Relaxed crystal structures

Pd2TiSn (Fm-3m), relaxed in PBE:
{"group": "Fm-3m", "cell": {"a": 6.469}, "sites": [["Ti", "4a", 0, 0, 0], ["Pd", "8c", 0.25, 0.25, 0.25], ["Sn", "4b", 0.5, 0.5, 0.5]]}

Pd2TiIn (Fm-3m), relaxed in PBE:
{"group": "Fm-3m", "cell": {"a": 6.456}, "sites": [["Ti", "4a", 0, 0, 0], ["Pd", "8c", 0.25, 0.25, 0.25], ["In", "4b", 0.5, 0.5, 0.5]]}

Pd2TiAl (Fm-3m), relaxed in PBE:
{"group": "Fm-3m", "cell": {"a": 6.255}, "sites": [["Ti", "4a", 0, 0, 0], ["Pd", "8c", 0.25, 0.25, 0.25], ["Al", "4b", 0.5, 0.5, 0.5]]}

LiPd3 (Fm-3m), relaxed in PBE:
{"group": "Fm-3m", "cell": {"a": 6.198}, "sites": [["Li", "4a", 0, 0, 0], ["Pd", "8c", 0.25, 0.25, 0.25], ["Pd", "4b", 0.5, 0.5, 0.5]]}

LiPd2Cu (Fm-3m), relaxed in PBE:
{"group": "Fm-3m", "cell": {"a": 6.009}, "sites": [["Li", "4a", 0, 0, 0], ["Pd", "8c", 0.25, 0.25, 0.25], ["Cu", "4b", 0.5, 0.5, 0.5]]}

MgTiPd2 (Fm-3m), relaxed in PBE:
{"group": "Fm-3m", "cell": {"a": 6.351}, "sites": [["Ti", "4a", 0, 0, 0], ["Pd", "8c", 0.25, 0.25, 0.25], ["Mg", "4b", 0.5, 0.5, 0.5]]}

Ti2RuPd (Fm-3m), relaxed in PBE:
{"group": "Fm-3m", "cell": {"a": 6.253}, "sites": [["Pd", "4a", 0, 0, 0], ["Ti", "8c", 0.25, 0.25, 0.25], ["Ru", "4b", 0.5, 0.5, 0.5]]}

Sc2NiPd (Fm-3m), relaxed in PBE:
{"group": "Fm-3m", "cell": {"a": 6.497}, "sites": [["Pd", "4a", 0, 0, 0], ["Sc", "8c", 0.25, 0.25, 0.25], ["Ni", "4b", 0.5, 0.5, 0.5]]}

Pd3Cu (Fm-3m), relaxed in PBE:
{"group": "Fm-3m", "cell": {"a": 6.174}, "sites": [["Cu", "4a", 0, 0, 0], ["Pd", "8c", 0.25, 0.25, 0.25], ["Pd", "4b", 0.5, 0.5, 0.5]]}
